Relaxed surfaces of SnGa2MoTa8 (C2/c)

Miller indices refer to the conventional cell with roughly a = 12.7 Å, b = 7.3 Å, c = 9.0 Å, beta = 90.3°. A slab's termination, or an adsorbate's site, needn't be the most stable one. Unless it was free, the lattice is the bulk crystal's, which may come from another functional.

A (110) slab (8 Ga, 4 Mo, 4 Sn and 32 Ta atoms), relaxed in r2SCAN with the first 16 atoms held:
48
Lattice="7.3414 0 0 -0.0295 8.9614 0 0 0 26.5162" pbc="T T F"
Ta 2.738 8.118 11.549
Ta 4.515 3.682 11.593
Sn 0 0 12.123
Ta 1.945 2.234 12.119
Sn -0.015 4.481 12.123
Ta 5.366 6.728 12.127
Ta 4.574 0.844 12.697
Ta 2.797 5.28 12.653
Mo 6.339 2.237 13.84
Ta 0.946 6.711 13.819
Ga 3.643 7.536 14.232
Ta 1.857 0.796 14.301
Ga 3.644 3.055 14.257
Ta 5.43 5.28 14.296
Ta 0.865 3.631 14.807
Ta 6.371 8.153 14.846
Ta 4.73 6.461 7.605
Mo 2.543 2.082 7.761
Ta 5.34 1.009 7.937
Ga 7.295 3.109 7.936
Ta 1.931 5.513 7.975
Ga 0.002 7.548 7.966
Ta 4.393 3.662 8.496
Ta 2.946 8.161 8.519
Ta 0.978 0.75 9.403
Ta 6.425 5.299 9.443
Ta 1.866 3.717 9.893
Ta 5.45 8.237 9.89
Ga 3.653 1.437 10.11
Ga 3.7 5.916 10.074
Ta 6.339 2.218 10.409
Mo 1.019 6.656 10.424
Ta 4.643 0.807 15.844
Ta 2.703 5.302 15.874
Ga 7.331 1.445 16.275
Ga 7.312 5.913 16.256
Ta 1.793 8.128 16.44
Ta 5.485 3.66 16.458
Ta 2.64 2.209 16.796
Mo 4.676 6.7 16.766
Ta 0.643 3.723 17.842
Ta 6.597 8.189 17.803
Ta 5.75 1.929 18.46
Ta 1.485 6.44 18.482
Sn 3.721 8.752 18.61
Sn 3.507 4.313 18.65
Ta 6.128 5.494 18.707
Ta 1.098 1.013 18.761

A (001) slab (8 Ga, 4 Mo, 4 Sn and 32 Ta atoms), relaxed in r2SCAN with the first 24 atoms held:
48
Lattice="7.3609 0 0 3.6805 6.3522 0 0 0 32.0226" pbc="T T F"
Sn 7.361 0.017 11.931
Ta 4.531 0.569 12.734
Ta 4.633 3.671 12.731
Ta 1.883 2.124 12.776
Ga 7.375 4.253 13.353
Mo 1.984 0.026 14.171
Ta 6.378 1.713 14.178
Ta 10.059 4.69 14.165
Ga 3.695 2.15 14.99
Ta 8.313 2.732 15.611
Ta 5.563 4.279 15.567
Ta 8.212 5.834 15.608
Sn 7.361 0.034 16.411
Ta 2.83 0.586 17.215
Ta 2.728 3.688 17.212
Ta 5.478 2.141 17.256
Ga 7.346 4.271 17.833
Ta 4.663 4.707 18.645
Mo 5.377 0.043 18.652
Ta 8.343 1.73 18.658
Ga 3.666 2.167 19.47
Ta 9.159 4.296 20.047
Ta 6.409 2.749 20.092
Ta 6.51 5.851 20.089
Sn 7.27 0.002 7.507
Ta 2.672 3.386 8.295
Ta 3.132 0.524 8.379
Ta 5.368 2.314 8.374
Ga 7.37 4.215 9.036
Mo 5.446 0.181 9.715
Ta 1.064 1.595 9.696
Ta 4.525 4.69 9.678
Ga 3.663 2.152 10.592
Ta 6.401 2.661 11.121
Ta 9.213 4.258 11.083
Ta 6.453 5.855 11.121
Sn 7.361 0.059 20.815
Ta 4.592 0.575 21.732
Ta 4.634 3.77 21.717
Ta 1.828 2.165 21.784
Ga 7.38 4.284 22.199
Ta 6.569 1.749 23.109
Ta 9.969 4.872 23.101
Mo 5.563 6.208 23.072
Ga 3.673 2.217 23.851
Ta 5.708 4.078 24.399
Ta 7.865 5.897 24.404
Ta 8.388 3.116 24.471

A (100) slab (8 Ga, 4 Mo, 4 Sn and 32 Ta atoms), relaxed in r2SCAN with the first 16 atoms held:
48
Lattice="7.3609 0 0 0 8.9615 0 0 0 26.4656" pbc="T T F"
Ta 6.409 3.642 11.65
Ta 0.952 8.123 11.65
Ta 5.478 0.804 12.247
Ga 3.666 3.019 12.23
Ta 1.883 5.285 12.247
Ga 3.695 7.499 12.23
Ta 0.982 2.205 12.663
Ta 6.378 6.686 12.663
Ta 2.83 0.757 13.802
Ta 4.531 5.238 13.802
Mo 5.377 2.192 14.351
Sn 0 4.432 14.351
Mo 1.984 6.673 14.351
Sn 0 8.913 14.351
Ta 2.83 3.627 14.9
Ta 4.531 8.108 14.9
Ta 6.299 0.985 7.742
Ta 1.062 5.466 7.742
Sn 3.783 4.392 7.856
Sn 3.578 8.873 7.856
Mo 1.475 1.943 8.069
Mo 5.885 6.423 8.069
Ta 6.632 3.727 8.679
Ta 0.729 8.207 8.679
Ta 4.676 2.209 9.664
Ta 2.684 6.69 9.664
Ta 1.831 3.604 9.991
Ta 5.53 8.084 9.991
Ga 7.331 1.423 10.232
Ga 0.03 5.904 10.232
Ta 2.693 0.777 10.649
Ta 4.668 5.258 10.649
Ta 1.034 2.145 16.057
Ta 6.327 6.626 16.057
Ga 3.719 1.393 16.396
Ga 3.642 5.874 16.396
Ta 5.473 3.655 16.548
Ta 1.888 8.136 16.548
Ta 6.403 0.693 17.028
Ta 0.958 5.173 17.028
Ta 2.947 3.629 17.97
Ta 4.414 8.109 17.97
Ta 2.008 0.946 18.529
Ga 7.355 3.017 18.494
Ta 5.353 5.427 18.529
Ga 0.006 7.497 18.494
Ta 4.76 1.92 18.882
Ta 2.601 6.401 18.882

A (11-2) slab (12 Ga, 6 Mo, 6 Sn and 48 Ta atoms), relaxed in r2SCAN:
72
Lattice="7.3414 0 0 -0.0686 15.5606 0 0 0 25.91" pbc="T T F"
Ta 4.751 3.601 7.603
Ga 3.435 5.944 8.101
Ta 4.71 14.655 8.135
Ta 6.039 7.028 8.159
Ga 0.151 13.776 8.191
Ta 0.677 5.295 8.57
Ta 1.451 7.976 8.639
Mo 2.868 13.115 8.635
Ta 2.11 0.214 8.697
Sn 7.231 2.478 9.048
Sn 3.692 10.28 9.093
Ta 2.598 3.504 9.171
Ta 0.979 11.348 9.157
Ta 4.468 1.707 9.707
Ta 5.569 12.463 9.75
Ta 5.389 4.746 9.798
Ta 6.512 9.428 9.787
Ta 6.367 15.45 10.143
Mo 4.582 7.723 10.177
Ga 7.249 6.863 10.666
Ga 3.679 14.665 10.688
Ta 2.64 6.078 10.773
Ta 0.97 13.811 10.846
Ta 1.747 9.062 11.024
Ta 1.86 1.24 11.077
Ta 2.792 12.075 11.438
Ta 0.788 4.262 11.456
Ga 3.58 3.488 11.778
Ga 0.019 11.282 11.769
Mo 6.311 2.647 12.021
Ta 4.632 10.417 12.066
Ta 5.429 5.548 12.35
Ta 5.499 13.34 12.34
Ta 4.583 0.937 12.62
Ta 6.443 8.679 12.625
Sn 0 0 12.955
Sn 3.636 7.78 12.955
Ta 0.83 6.882 13.285
Ta 2.69 14.624 13.289
Ta 1.774 2.22 13.57
Ta 1.844 10.013 13.56
Ta 2.641 5.144 13.844
Mo 0.962 12.914 13.889
Ga 7.254 4.279 14.141
Ga 3.693 12.073 14.132
Ta 4.481 3.485 14.472
Ta 6.485 11.299 14.454
Ta 5.413 14.32 14.833
Ta 5.526 6.499 14.886
Ta 6.303 1.75 15.064
Ta 4.633 9.482 15.137
Ga 3.593 0.895 15.222
Ga 0.024 8.698 15.244
Mo 2.691 7.837 15.733
Ta 0.906 0.111 15.767
Ta 0.761 6.132 16.123
Ta 1.884 10.815 16.112
Ta 1.703 3.098 16.16
Ta 2.804 13.853 16.203
Ta 4.675 12.057 16.739
Ta 6.294 4.212 16.753
Sn 3.581 5.28 16.817
Sn 0.042 13.082 16.862
Ta 5.163 15.347 17.213
Mo 4.405 2.446 17.275
Ta 5.822 7.585 17.27
Ta 6.596 10.266 17.34
Ga 7.122 1.785 17.719
Ta 2.563 0.905 17.775
Ta 1.234 8.532 17.751
Ga 3.838 9.616 17.809
Ta 2.522 11.959 18.306

A (11-4) slab (20 Ga, 10 Mo, 10 Sn and 80 Ta atoms), relaxed in r2SCAN:
120
Lattice="7.3414 0 0 -0.1076 26.9903 0 0 0 24.5723" pbc="T T F"
Ta 2.53 14.511 7.747
Ta 4.781 1.033 7.788
Ta 2.576 5.498 7.809
Ta 4.672 9.836 7.835
Ta 2.41 23.485 7.84
Sn 7.202 13.341 7.892
Mo 4.716 18.842 7.907
Sn -0.006 26.816 7.918
Ta 2.095 1.993 8.095
Ta 5.436 6.512 8.147
Ta 1.968 10.86 8.143
Ta 5.216 15.468 8.076
Ga -0.043 17.856 8.135
Ta 1.804 19.985 8.115
Ga 7.191 22.411 8.129
Ta 5.182 24.44 8.108
Ga -0.016 4.466 8.186
Ga 7.302 8.89 8.166
Ta 2.865 17.26 8.63
Ta 4.445 3.774 8.675
Ta 4.287 12.724 8.653
Ta 4.288 21.8 8.718
Ta 2.859 26.258 8.736
Mo 2.924 8.317 8.77
Ta 6.303 20.212 9.584
Mo 0.919 24.667 9.645
Ta 6.383 2.297 9.711
Ta 0.953 6.819 9.664
Ta 6.308 11.192 9.659
Ta 0.865 15.69 9.687
Ta 1.853 3.692 10.087
Ta 5.463 8.243 10.14
Ta 1.839 12.698 10.055
Ta 5.419 17.174 10.088
Ta 1.747 21.735 10.076
Ta 5.361 26.228 10.07
Ga 3.573 14.979 10.217
Ga 3.725 1.517 10.26
Ga 3.654 10.498 10.343
Ga 3.549 23.991 10.312
Sn 3.654 5.987 10.383
Sn 3.59 19.481 10.362
Ta 1.02 0.838 10.646
Mo 6.269 14.325 10.637
Ta 6.277 23.305 10.605
Ta 6.417 5.254 10.746
Ta 0.935 9.773 10.674
Ta 0.806 18.778 10.698
Mo 4.697 3.64 11.725
Ta 4.563 12.793 11.678
Ta 2.593 17.12 11.676
Ta 2.692 26.27 11.735
Ta 2.701 8.291 11.846
Ta 4.474 21.778 11.808
Ta 1.754 14.291 12.238
Ga 7.218 21.057 12.238
Ta 5.55 0.817 12.275
Ga 0.046 2.974 12.335
Ta 1.625 5.283 12.298
Ga -0.002 7.56 12.289
Ta 5.509 9.74 12.334
Sn -0.039 12.016 12.286
Ga 7.265 16.471 12.283
Ta 5.638 18.748 12.275
Ta 1.713 23.214 12.297
Sn -0.093 25.511 12.286
Ta 4.563 15.74 12.727
Ta 2.789 2.254 12.764
Mo 2.566 20.391 12.848
Ta 4.464 24.751 12.838
Ta 4.671 6.911 12.896
Ta 2.7 11.238 12.895
Ta 0.846 18.777 13.826
Ta 6.457 5.253 13.874
Mo 0.995 9.706 13.935
Ta 6.328 14.258 13.898
Ta 6.243 23.193 13.927
Ta 0.986 0.726 13.967
Sn 3.674 4.55 14.21
Ga 3.609 13.533 14.229
Sn 3.609 18.044 14.189
Ga 3.714 0.04 14.261
Ga 3.538 22.514 14.312
Ga 3.691 9.052 14.355
Ta 1.8 15.788 14.432
Ta 5.516 2.296 14.497
Ta 1.844 6.857 14.484
Ta 5.424 11.333 14.518
Ta 5.41 20.339 14.486
Ta 1.795 24.793 14.503
Ta 6.399 8.341 14.886
Ta 0.955 12.839 14.913
Ta 6.31 17.212 14.909
Ta 0.88 21.734 14.861
Mo 6.237 26.355 14.927
Ta 0.96 3.819 14.988
Mo 4.339 15.714 15.802
Ta 4.297 24.763 15.836
Ta 2.976 2.231 15.854
Ta 4.398 6.771 15.942
Ta 2.977 11.307 15.919
Ta 2.818 20.257 15.898
Ga 0.072 1.62 16.443
Ga 7.306 6.175 16.437
Ta 5.296 13.171 16.43
Ga -0.039 15.142 16.406
Ta 1.827 17.519 16.426
Ga -0.063 19.565 16.387
Ta 5.46 4.046 16.457
Ta 2.047 8.563 16.496
Ta 5.169 22.038 16.478
Ta 1.974 26.581 16.464
Ta 4.853 0.546 16.733
Mo 2.547 5.189 16.666
Sn 0.061 10.69 16.68
Ta 2.591 14.195 16.737
Sn 7.162 24.205 16.654
Ta 4.733 9.52 16.825
Ta 4.688 18.533 16.764
Ta 2.483 22.998 16.784

A (11-1) slab (8 Ga, 4 Mo, 4 Sn and 32 Ta atoms), relaxed in r2SCAN with the first 21 atoms held:
48
Lattice="7.3414 0 0 -3.7198 10.9843 0 0 0 25.2847" pbc="T T F"
Ta 4.592 2.762 11.249
Ga 3.673 0.061 11.286
Ta 2.676 4.533 11.251
Sn 3.636 7.334 11.339
Ta -0.893 8.292 11.308
Ta 6.401 0.921 11.429
Ga -0.022 3.622 11.392
Ta 0.824 6.375 11.37
Ta -2.745 10.135 11.427
Ta 1.794 1.772 12.624
Ta -1.745 5.501 12.639
Ta 1.74 9.245 12.646
Mo 4.653 0.865 13.835
Sn 3.651 3.683 13.937
Ta 0.884 4.703 13.916
Ga -0.047 7.409 13.904
Ta -0.933 10.153 13.856
Ta 6.418 2.663 13.958
Mo 2.649 6.501 14.039
Ta 4.516 8.197 14.019
Ga 3.629 10.941 13.97
Ta 5.347 5.741 7.557
Sn 7.322 0.02 8.621
Ga 3.656 3.762 8.662
Ga -0.001 7.291 8.721
Ta 2.794 6.42 8.828
Mo -2.692 8.087 8.846
Ta 4.57 1.026 8.935
Ta 0.758 4.568 8.892
Mo -0.973 2.875 8.953
Ta -0.992 10.024 8.953
Ta 1.877 1.887 9.879
Ta 1.669 9.21 9.857
Ta -1.82 5.466 10.038
Ta -1.867 5.511 15.272
Ta 1.824 9.178 15.309
Ta 1.711 1.862 15.398
Ta 6.457 0.987 16.342
Ta 0.893 6.423 16.351
Ta -1.012 8.22 16.406
Ta -2.933 10.053 16.401
Ta 4.665 2.927 16.495
Ga 0.027 3.738 16.537
Ta 2.804 4.611 16.488
Ga 3.609 7.31 16.629
Sn 3.63 0.07 16.699
Ta -1.643 5.67 17.727
Ta 1.394 8.694 17.773

A (102) slab (20 Ga, 10 Mo, 10 Sn and 80 Ta atoms), relaxed in r2SCAN:
120
Lattice="7.3609 0 0 0 26.9749 0 0 0 24.4893" pbc="T T F"
Ta 1.086 5.026 7.738
Ta 6.27 9.474 7.738
Ta 6.275 18.513 7.738
Ta 1.091 22.961 7.738
Ta 6.305 0.507 7.755
Ta 1.056 13.995 7.755
Sn 3.612 10.661 7.872
Sn 3.749 24.148 7.872
Ga 3.659 1.577 8.103
Ga 3.701 6.084 8.136
Ta 1.593 8.524 8.053
Ta 5.696 13.004 8.135
Ga 3.702 15.064 8.103
Ga 3.66 19.572 8.136
Ta 5.768 22.011 8.053
Ta 1.665 26.492 8.135
Mo 5.672 4.094 8.174
Mo 1.688 17.581 8.174
Ta 0.789 2.214 8.677
Ta 6.635 6.745 8.651
Ta 0.661 11.249 8.678
Ta 6.571 15.702 8.677
Ta 0.726 20.233 8.651
Ta 6.7 24.736 8.678
Ta 2.796 3.762 9.567
Ta 2.667 12.825 9.632
Ta 4.565 17.249 9.567
Ta 4.694 26.313 9.632
Ta 4.666 8.248 9.652
Ta 2.695 21.735 9.652
Ta 5.552 2.301 10.002
Mo 5.58 11.301 10.036
Ta 1.809 15.788 10.002
Mo 1.78 24.788 10.036
Ta 1.862 6.816 10.084
Ta 5.499 20.304 10.084
Ga 7.332 9.021 10.211
Ga 0.029 22.509 10.211
Ga 7.333 0.045 10.276
Sn 0.08 4.538 10.339
Ga 0.028 13.532 10.276
Sn 7.281 18.025 10.339
Ta 2.684 0.754 10.599
Ta 2.656 9.687 10.58
Ta 4.677 14.242 10.599
Ta 4.705 23.175 10.58
Ta 4.621 5.234 10.668
Ta 2.74 18.722 10.668
Ta 6.36 6.886 11.68
Ta 0.91 11.253 11.69
Ta 1.001 20.374 11.68
Ta 6.451 24.741 11.69
Ta 0.98 2.234 11.785
Ta 6.381 15.722 11.785
Ga 3.684 2.98 12.215
Mo 2.074 5.266 12.245
Ta 5.505 9.764 12.18
Sn 3.68 12.01 12.245
Ga 3.677 16.468 12.215
Mo 5.286 18.754 12.245
Ta 1.856 23.251 12.18
Sn 3.68 25.497 12.245
Ta 5.505 0.769 12.309
Ga 3.684 7.552 12.274
Ta 1.856 14.256 12.309
Ga 3.677 21.04 12.274
Ta 0.98 8.298 12.704
Ta 6.381 21.786 12.704
Ta 6.36 3.646 12.81
Ta 6.451 12.767 12.8
Ta 1.001 17.133 12.81
Ta 0.91 26.254 12.8
Ta 4.621 5.298 13.821
Ta 2.74 18.786 13.821
Ta 2.656 0.845 13.91
Ta 2.684 9.778 13.89
Ta 4.705 14.333 13.91
Ta 4.677 23.266 13.89
Sn 0.08 5.995 14.15
Ga 7.333 10.488 14.213
Sn 7.281 19.482 14.15
Ga 0.028 23.975 14.213
Ga 7.332 1.511 14.278
Ga 0.029 14.998 14.278
Ta 1.862 3.716 14.405
Ta 5.499 17.203 14.405
Ta 5.552 8.232 14.488
Mo 1.78 12.719 14.453
Ta 1.809 21.719 14.488
Mo 5.58 26.207 14.453
Ta 4.666 2.285 14.837
Ta 2.695 15.772 14.837
Ta 2.796 6.771 14.922
Ta 4.694 11.195 14.857
Ta 4.565 20.258 14.922
Ta 2.667 24.682 14.857
Ta 6.635 3.787 15.839
Ta 0.789 8.318 15.813
Ta 6.7 12.771 15.812
Ta 0.726 17.275 15.839
Ta 6.571 21.805 15.813
Ta 0.661 26.258 15.812
Mo 5.672 6.439 16.315
Mo 1.688 19.926 16.315
Ta 1.593 2.009 16.436
Ga 3.701 4.448 16.354
Ga 3.659 8.956 16.386
Ta 1.665 11.015 16.354
Ta 5.768 15.496 16.436
Ga 3.66 17.936 16.354
Ga 3.702 22.443 16.386
Ta 5.696 24.503 16.354
Sn 3.749 13.359 16.617
Sn 3.612 26.847 16.617
Ta 6.305 10.025 16.735
Ta 1.056 23.513 16.735
Ta 6.27 1.059 16.751
Ta 1.086 5.507 16.752
Ta 1.091 14.546 16.751
Ta 6.275 18.994 16.752

A (201) slab (16 Ga, 8 Mo, 8 Sn and 64 Ta atoms), relaxed in r2SCAN:
96
Lattice="7.3609 0 0 0 22.0083 0 0 0 25.3808" pbc="T T F"
Ta 5.504 1.775 7.634
Mo 4.977 16.872 7.668
Ta 5.628 9.25 7.77
Sn 3.67 7.222 8.514
Sn 0.05 18.446 8.602
Ga 0.009 3.578 8.713
Ga 3.666 14.677 8.743
Ga 3.656 0.015 8.795
Ta 4.701 4.395 8.93
Ga 0.049 10.998 8.864
Ta 6.323 21.265 8.902
Ta 0.882 0.92 8.963
Ta 2.818 2.692 8.967
Ta 6.496 6.368 9.015
Ta 0.827 8.269 8.987
Ta 2.827 10.022 8.966
Ta 4.665 11.778 8.955
Ta 6.377 13.772 9.019
Ta 0.868 15.563 9.005
Ta 2.812 17.354 9.008
Ta 4.6 19.236 9.008
Ta 1.818 5.416 9.847
Ta 1.813 12.889 9.988
Ta 5.534 16.458 10.022
Mo 1.99 20.21 10.02
Ta 5.523 1.822 10.182
Mo 5.593 9.105 10.155
Ta 1.004 2.755 11.285
Ta 6.43 4.563 11.307
Ta 4.679 13.75 11.289
Ta 2.735 15.543 11.339
Ta 2.817 0.908 11.426
Ga 3.684 3.656 11.431
Ta 4.614 6.366 11.434
Ta 2.733 8.153 11.355
Ta 6.546 11.921 11.422
Ta 0.934 17.382 11.409
Ta 6.395 19.162 11.421
Ta 4.569 21.02 11.372
Ga 0.013 7.24 11.474
Ta 0.881 9.956 11.474
Sn 3.681 10.978 11.512
Ga 0.009 14.665 11.485
Ga 3.693 18.261 11.467
Sn 0.01 21.969 11.5
Ta 1.89 5.484 12.636
Mo 1.718 12.766 12.585
Ta 1.865 20.052 12.596
Ta 5.57 9.068 12.745
Mo 5.399 1.786 12.796
Ta 5.546 16.509 12.784
Sn 0.001 3.574 13.869
Ta 4.562 4.596 13.907
Ga 3.694 7.312 13.907
Ta 0.933 8.186 13.947
Ga 0.003 10.897 13.949
Sn 3.691 14.592 13.881
Ga 0.012 18.3 13.914
Ga 3.689 21.896 13.896
Ta 2.865 2.631 13.958
Ta 6.414 6.399 14.026
Ta 6.498 13.645 13.954
Ta 0.888 15.541 14.009
Ta 2.715 17.399 13.96
Ta 4.615 19.178 13.972
Ta 6.416 21.017 14.041
Ta 0.999 0.802 14.091
Ta 2.75 9.989 14.074
Ta 4.684 11.797 14.096
Mo 1.912 5.447 15.226
Ta 1.843 12.73 15.199
Ta 5.493 1.663 15.392
Mo 5.671 16.351 15.361
Ta 1.854 20.103 15.359
Ta 5.498 9.137 15.534
Ta 2.697 0.781 16.362
Ta 0.984 2.774 16.426
Ta 6.507 4.53 16.415
Ta 4.507 6.284 16.394
Ta 2.815 8.184 16.366
Ta 6.499 11.861 16.414
Ta 4.562 13.632 16.417
Ta 0.919 17.325 16.373
Ta 6.492 19.206 16.373
Ta 4.549 20.998 16.376
Ga 3.73 3.555 16.517
Ta 1.02 10.157 16.451
Ta 2.642 15.296 16.479
Ga 7.337 14.538 16.586
Ga 7.347 21.884 16.638
Ga 3.689 10.975 16.668
Sn 3.73 18.115 16.779
Sn 7.35 7.33 16.867
Ta 1.948 5.303 17.611
Ta 1.823 12.777 17.747
Mo 1.297 19.689 17.713
